Relaxed surfaces of Cu5InSi2Se8 (P1)

Miller indices refer to the conventional cell with roughly a = 6.8 Å, b = 11.9 Å, c = 13.6 Å, alpha = 90.0°, beta = 108.3°, gamma = 90.0°. A slab's termination, or an adsorbate's site, needn't be the most stable one. Unless it was free, the lattice is the bulk crystal's, which may come from another functional.

A (1-10) slab (30 Cu, 6 In, 48 Se and 12 Si atoms), relaxed in r2SCAN with the first 36 atoms held:
96
Lattice="13.6756 0 0 -2.2256 13.4766 0 0 0 25.7019" pbc="T T F"
Cu 12.219 2.142 10.879
Cu 5.409 2.133 11.002
Cu 4.355 8.798 10.996
Cu 11.172 8.899 11.021
Se 3.103 2.879 11.201
Se 9.935 2.863 11.214
Se 2.073 9.613 11.177
Se 8.875 9.604 11.203
Cu 9.9 5.146 11.892
Cu 3.237 5.163 11.89
Cu 2.019 11.929 11.893
Cu 8.85 11.93 11.889
Se 0.982 6.091 12.049
Se 7.676 5.975 12.171
Se -0.154 12.642 12.442
Se 6.689 12.664 12.44
Cu 2.009 1.491 12.843
Cu 7.641 8.308 12.822
Cu 0.843 8.405 12.844
Cu 8.761 1.509 12.88
Se -0.344 2.121 13.093
Se 6.508 2.333 13.164
Se -1.461 9.035 13.196
Se 5.362 9.013 13.185
In -0.226 4.583 13.839
Cu 6.579 4.61 13.851
Cu -1.455 11.323 13.903
Cu 5.411 11.298 13.88
Se 10.019 12.345 14.017
Se 3.222 12.369 13.99
Se 4.296 5.463 14.093
Se 10.945 5.49 14.136
Si 5.528 1.063 14.776
Si 4.334 7.826 14.839
Si 12.251 1.007 14.861
Si 11.149 7.898 14.864
Se 1.725 10.558 7.449
Se 3.125 3.942 7.496
Se 9.978 4.061 7.478
Se 8.668 10.576 7.499
In 10.393 6.713 7.799
Cu 10.592 9.288 7.963
Se 1.925 0.664 8.23
Se 8.806 0.794 8.191
Cu 3.806 10.169 8.217
Se 0.843 7.102 8.504
Se 7.546 7.167 8.509
Cu 1.579 12.694 8.57
Cu 8.401 12.74 8.552
Cu 2.885 5.891 8.715
Si 2.14 2.83 9.103
Si 8.963 2.955 9.124
Si 0.895 9.389 9.219
Si 7.777 9.407 9.197
Se -1.321 10.088 9.338
Se -0.183 3.553 9.364
Se 6.655 3.592 9.368
Se 5.618 10.211 9.551
Si -0.229 5.755 10.11
In -1.311 12.676 10.149
Si 6.617 5.792 10.165
In 5.563 12.856 10.151
Se 4.445 6.515 10.346
Se 9.889 13.336 10.261
Se 3.053 13.362 10.259
Se 11.328 6.469 10.49
Se 3.284 1.944 14.914
Se 10.067 1.941 14.94
Se 2.128 8.546 14.897
Se 8.938 8.55 14.884
Si 3.349 4.172 15.862
Cu 8.637 0.429 15.978
Cu 1.841 0.458 15.956
Si 10.024 4.162 15.958
Se 7.826 4.839 15.952
Cu 0.581 7.201 16.002
Cu 7.411 7.156 15.968
Se 1.064 4.866 16.118
In 2.135 10.991 16.077
In 8.948 10.953 16.123
Se -0.346 11.626 16.067
Se 6.476 11.595 16.06
Se 6.571 1.23 16.81
Se 13.436 1.23 16.806
Se 5.353 7.867 16.83
Se 12.178 7.882 16.844
Cu 6.155 3.583 16.98
Cu 12.996 3.565 17.057
Cu 4.971 10.236 17.219
Cu 11.82 10.266 17.218
Cu 3.723 12.707 17.725
Cu 10.581 12.711 17.732
Se 4.16 4.322 17.868
Se 10.988 4.321 17.896
Se 3.062 10.707 18.476
Se 9.918 10.718 18.501

A (1-10) slab (30 Cu, 6 In, 48 Se and 12 Si atoms), relaxed in r2SCAN with the first 40 atoms held:
96
Lattice="13.6756 0 0 -2.2256 13.4766 0 0 0 25.4311" pbc="T T F"
Cu 12.219 2.142 10.608
Cu 5.409 2.133 10.731
Cu 4.355 8.798 10.725
Cu 11.172 8.899 10.75
Se 3.103 2.879 10.931
Se 9.935 2.863 10.943
Se 2.073 9.613 10.906
Se 8.875 9.604 10.932
Cu 9.9 5.146 11.621
Cu 3.237 5.163 11.619
Cu 2.019 11.929 11.622
Cu 8.85 11.93 11.618
Se 0.982 6.091 11.779
Se 7.676 5.975 11.9
Se -0.154 12.642 12.171
Se 6.689 12.664 12.169
Cu 2.009 1.491 12.573
Cu 8.761 1.509 12.609
Cu 7.641 8.308 12.551
Cu 0.843 8.405 12.573
Se -0.344 2.121 12.822
Se 6.508 2.333 12.894
Se -1.461 9.035 12.926
Se 5.362 9.013 12.914
In -0.226 4.583 13.568
Cu 6.579 4.61 13.58
Cu -1.455 11.323 13.632
Cu 5.411 11.298 13.61
Se 10.019 12.345 13.746
Se 3.222 12.369 13.719
Se 4.296 5.463 13.822
Se 10.945 5.49 13.865
Si 5.528 1.063 14.505
Si 12.251 1.007 14.591
Si 4.334 7.826 14.568
Si 11.149 7.898 14.593
Se 3.191 1.843 14.718
Se 9.985 1.829 14.743
Se 2.083 8.412 14.681
Se 8.898 8.411 14.672
Se 9.967 3.881 7.225
In 10.469 6.665 7.236
Se 3.12 3.953 7.261
Se 1.889 10.594 7.314
Se 8.723 10.569 7.337
Se 1.938 0.661 8.013
Se 8.768 0.663 8.027
Se 0.842 7.15 8.267
Se 7.629 7.176 8.275
Cu 1.572 12.662 8.343
Cu 8.388 12.651 8.333
Cu 2.861 5.905 8.475
Si 2.106 2.837 8.844
Si 8.937 2.856 8.848
Si 0.876 9.498 8.94
Si 7.684 9.463 8.952
Se -1.358 10.044 9.022
Se 5.465 10.055 9.042
Se -0.202 3.575 9.11
Se 6.644 3.571 9.122
Si -0.262 5.8 9.817
Si 6.645 5.793 9.857
In -1.319 12.557 9.85
In 5.512 12.563 9.858
Se 9.901 13.341 10.014
Se 3.059 13.362 10.03
Se 4.463 6.501 10.094
Se 11.288 6.485 10.163
Si 3.285 4.079 15.53
Si 9.977 4.055 15.61
Se 7.788 4.745 15.707
Cu 1.77 0.392 15.812
Cu 8.575 0.356 15.827
Cu 7.438 7.028 15.83
In 2.154 10.933 15.76
In 8.962 10.894 15.801
Se 6.476 11.54 15.805
Se -0.345 11.572 15.805
Se 1.02 4.789 15.911
Cu 0.61 7.088 15.877
Se 6.515 1.194 16.596
Se 13.374 1.211 16.6
Se 5.461 8.06 16.574
Se 12.282 8.073 16.604
Cu 6.142 3.559 16.832
Cu 12.946 3.558 16.9
Cu 4.915 10.52 17.14
Cu 11.772 10.557 17.146
Cu 4.893 5.989 17.241
Cu 11.623 6.027 17.271
Cu 3.557 12.718 17.522
Cu 10.408 12.743 17.539
Se 4.013 3.978 17.693
Se 10.81 3.992 17.739
Se 2.918 10.693 18.258
Se 9.78 10.717 18.28

A (110) slab (30 Cu, 6 In, 48 Se and 12 Si atoms), relaxed in r2SCAN with the first 37 atoms held:
96
Lattice="13.6736 0 0 2.2145 13.4784 0 0 0 25.6526" pbc="T T F"
In 5.421 3.723 11.034
Cu 12.238 3.759 11.017
Cu 6.417 10.502 10.973
Cu 13.281 10.467 10.981
Se 0.846 4.568 11.194
Se 7.884 4.627 11.262
Se 8.609 11.245 11.431
Se 15.455 11.265 11.437
Cu 14.541 6.902 11.838
Cu 6.607 0.068 11.916
Cu 13.374 0.111 11.867
Cu 7.73 6.989 11.897
Se 2.007 0.892 12.113
Se 8.861 0.905 12.113
Se 3.15 7.619 12.151
Se 10.029 7.615 12.168
Cu 1.994 3.183 12.766
Cu 3.147 9.95 12.822
Cu 9.983 9.948 12.83
Cu 8.925 3.155 12.912
Se 5.314 10.823 13.028
Se 12.139 10.852 13.001
Se 11.186 3.916 13.195
Se 4.247 3.944 13.374
Cu 5.474 13.067 13.72
Cu 11.129 6.243 13.844
Cu 12.221 13.068 13.809
Cu 4.287 6.349 13.854
Se 13.448 6.978 14.049
Se 5.518 0.403 14.113
Se 12.308 0.404 14.088
Se 6.616 6.974 14.073
Si 5.513 2.647 14.846
Si 12.148 2.673 14.828
Se 0.752 3.559 14.902
In 6.462 9.561 14.889
In 13.225 9.556 14.859
Se 9.066 12.4 6.971
Se 15.663 12.526 7.019
Se 1.136 5.293 7.34
Se 7.642 5.321 7.519
Cu 7.096 12.297 8.009
Cu 12.77 5.194 8.263
Cu 6.844 0.755 8.419
Se 3.05 8.542 8.415
Se 9.94 8.568 8.412
Cu 13.547 0.765 8.514
Se 2.04 2.045 8.485
Se 8.929 2.029 8.492
Cu 7.92 7.33 8.727
Cu 14.662 7.26 8.685
In 2.614 11.172 9.005
Si 8.706 4.303 9.102
In 9.829 11.189 9.149
Si 1.934 4.294 9.218
Se 4.159 5.225 9.26
Se 12.35 12.065 9.293
Se 5.315 12.025 9.379
Se 10.942 5.175 9.578
Si 3.051 0.721 10.121
Si 10.019 0.703 10.142
Si 4.164 7.527 10.117
Si 10.997 7.517 10.118
Se 5.35 1.274 10.204
Se 12.183 1.495 10.294
Se 6.36 8.195 10.268
Se 13.202 8.18 10.257
Se 7.709 3.531 14.913
Se 2.073 10.37 14.943
Se 8.948 10.39 15.001
Si 2.085 12.558 15.734
Si 7.718 5.824 15.762
Si 14.46 5.809 15.769
Se 4.178 13.442 15.796
Se 3.006 6.517 15.909
Se 9.862 6.636 15.889
Si 8.858 12.583 15.889
Cu 9.101 2.032 16.017
Se 11.078 13.225 15.969
Cu 3.327 8.808 16.189
Cu 10.282 8.958 16.278
Se 4.453 2.751 16.805
Se 11.1 2.978 16.84
Cu 4.645 5.103 16.81
Cu 11.531 5.343 16.85
Cu 5.77 12.104 16.869
Cu 12.61 11.764 17.038
Se 5.174 9.806 17.193
Se 12.299 9.468 17.253
In 1.438 2.304 17.55
Cu 6.121 7.811 17.505
Cu 12.407 1.272 17.61
Se 6.751 5.678 17.785
Se 13.581 5.875 17.772
Se 14.778 12.496 17.774
Se 7.818 12.713 17.79

A (001) slab (15 Cu, 3 In, 24 Se and 6 Si atoms), relaxed in r2SCAN with the first 24 atoms held:
48
Lattice="6.802 0 0 0.002 11.8629 0 0 0 24.9825" pbc="T T F"
Cu 2.339 0.986 10.427
Cu 5.835 2.891 10.393
Cu 5.733 6.914 10.426
Cu 2.433 8.791 10.423
In 2.51 4.821 10.634
In 5.899 10.83 10.648
Se 1.183 2.808 11.342
Se 4.933 4.881 11.288
Se 4.609 8.767 11.322
Se 1.538 10.804 11.267
Se 1.178 6.973 11.435
Se 4.57 1.093 11.451
Cu 4.644 4.87 13.638
Cu 1.261 10.891 13.61
Cu 1.261 2.947 13.697
Si 1.351 6.882 13.726
Cu 4.544 8.914 13.67
Si 4.722 1.098 13.755
Se 0.141 8.82 14.285
Se 0.093 0.958 14.469
Se 3.555 2.898 14.509
Se 3.507 6.876 14.457
Se 0.145 4.961 14.557
Se 3.544 10.945 14.563
Si 0.102 1.02 7.033
Si 3.495 6.958 7.045
Cu 3.474 2.951 7.803
Cu 0.028 4.939 7.834
Cu 0.064 8.889 7.81
Cu 3.427 10.865 7.835
Se 2.236 0.994 8.032
Se 5.79 2.857 8.026
Se 2.372 5.022 7.959
Se 5.634 6.926 8.034
Se 2.378 8.789 8.044
Se 5.771 10.963 7.964
Cu 0.186 1.087 16.896
Cu 3.569 2.985 16.933
Cu 3.515 6.878 16.876
In 0.17 8.894 16.936
Si 0.23 4.926 16.988
Si 3.555 11.028 16.955
Se 5.893 3.099 17.644
Se 2.456 0.974 17.711
Se 2.364 4.946 17.709
Se 2.665 9.042 17.731
Se 5.797 6.725 17.79
Se 5.707 11.042 17.783

A (01-1) slab (30 Cu, 6 In, 48 Se and 12 Si atoms), relaxed in r2SCAN with the first 48 atoms held:
96
Lattice="6.802 0 0 -2.3409 17.5283 0 0 0 31.2194" pbc="T T F"
Cu 2.288 4.038 11.642
Cu 1.053 12.845 11.556
Se 5.667 7.071 11.726
Se 4.491 15.977 11.831
Cu 2.129 16.563 12.241
Cu 3.383 7.81 12.331
Se -0.071 10.931 12.315
Se 1.209 2.097 12.558
Cu 4.555 11.577 12.94
Cu 5.718 2.738 13.008
Se 2.218 5.871 13.172
Se 1.075 14.62 13.208
Si -1.129 15.059 13.591
Si 0.044 6.302 13.758
Se 4.528 0.812 13.884
Se 3.66 9.594 13.852
In 1.22 10.032 14.29
Si 2.397 1.417 14.365
Se 5.679 4.53 14.573
Se 4.535 13.337 14.564
Cu 3.385 5.095 15.159
Cu 2.242 13.816 15.158
Se -1.235 17.03 15.164
Se -0.108 8.003 15.313
Cu 5.609 0.141 15.907
Cu 4.463 8.829 15.927
Se 2.269 3.098 16.06
Se 1.11 11.952 16.209
Cu -0.034 3.837 16.615
Se 3.307 6.923 16.65
Cu -1.257 12.451 16.57
Se 2.462 15.56 16.868
Cu 1.157 7.566 17.353
In -0.01 16.255 17.419
Se 5.632 1.877 17.539
Se 4.472 10.576 17.609
Si 3.475 2.411 18.037
Si 2.282 11.089 18.027
Se 0.256 5.56 18.213
Se -1.272 14.138 18.348
In 4.634 6.083 18.61
Se 1.124 9.35 18.941
Si 3.38 14.82 18.884
Se 2.265 0.688 19.087
Cu -0.134 1.078 19.571
Cu -1.143 9.871 19.607
Se 3.303 4.037 19.654
Se 2.232 12.924 19.692
Se 3.334 14.696 7.446
Se 3.506 2.366 7.492
Se 2.27 10.849 7.459
In 1.482 7.671 7.775
Cu 3.883 16.755 8.111
Se 4.667 5.863 8.232
Cu 1.568 2.924 8.615
Cu 5.592 7.887 8.579
Cu 0.446 11.712 8.575
Se -1.281 10.126 8.858
Cu 1.723 15.61 8.873
Se -0.052 1.233 9.004
Si 4.513 1.739 9.336
Si 3.273 10.458 9.408
Se 0.244 13.815 9.496
Se 1.158 4.939 9.693
In 4.531 14.192 9.668
Si 5.753 5.284 10.077
Se 1.123 17.405 10.269
Se 2.317 8.609 10.361
Cu -0.059 9.098 10.711
Cu 1.179 0.351 10.877
Se 3.323 12.212 10.984
Se 4.57 3.447 11.058
Cu 1.051 4.653 20.253
Cu 0.003 13.495 20.373
Se 4.322 7.969 20.542
Se 3.315 16.544 20.5
Se -0.219 2.896 21.119
Cu 3.395 0.023 21.214
Cu 1.917 8.804 21.21
Se -1.164 11.646 21.263
Se 0.808 6.693 21.55
Se -0.193 15.491 21.677
Cu 4.336 3.543 21.844
Cu 3.239 12.263 21.774
Si 0.13 10.118 22.288
Si 5.497 7.132 22.376
Si 4.48 15.748 22.545
In 1.204 1.583 22.714
Cu 2.527 5.845 22.721
Se 2.235 10.444 22.919
Cu 1.514 14.606 22.857
Se 3.667 1.563 22.983
Se 4.601 5.354 23.448
Se 3.571 13.903 23.478
Se -1.088 8.918 23.796
Se 4.309 17.355 24.054
